Relaxed crystal structures

LaCuSn (P63mc), relaxed in PBEsol:
{"group": "P6_3mc", "cell": {"a": 4.581, "c": 7.82}, "sites": [["La", "2a", 0, 0, 0], ["Cu", "2b", "1/3", "2/3", 0.7945], ["Sn", "2b", "1/3", "2/3", 0.2331]]}

La2Ru3Sn (R-3m), relaxed in PBEsol:
{"group": "R-3m", "cell": {"a": 5.687, "c": 12.641}, "sites": [["La", "6c", 0, 0, 0.3719], ["Ru", "9d", 0.5, 0, 0.5], ["Sn", "3a", 0, 0, 0]]}

LaRuSn (P4/nmm), relaxed in PBEsol:
{"group": "P4/nmm", "origin": 2, "cell": {"a": 4.545, "c": 7.076}, "sites": [["La", "2c", 0.25, 0.25, 0.7048], ["Ru", "2a", 0.75, 0.25, 0], ["Sn", "2c", 0.25, 0.25, 0.2029]]}
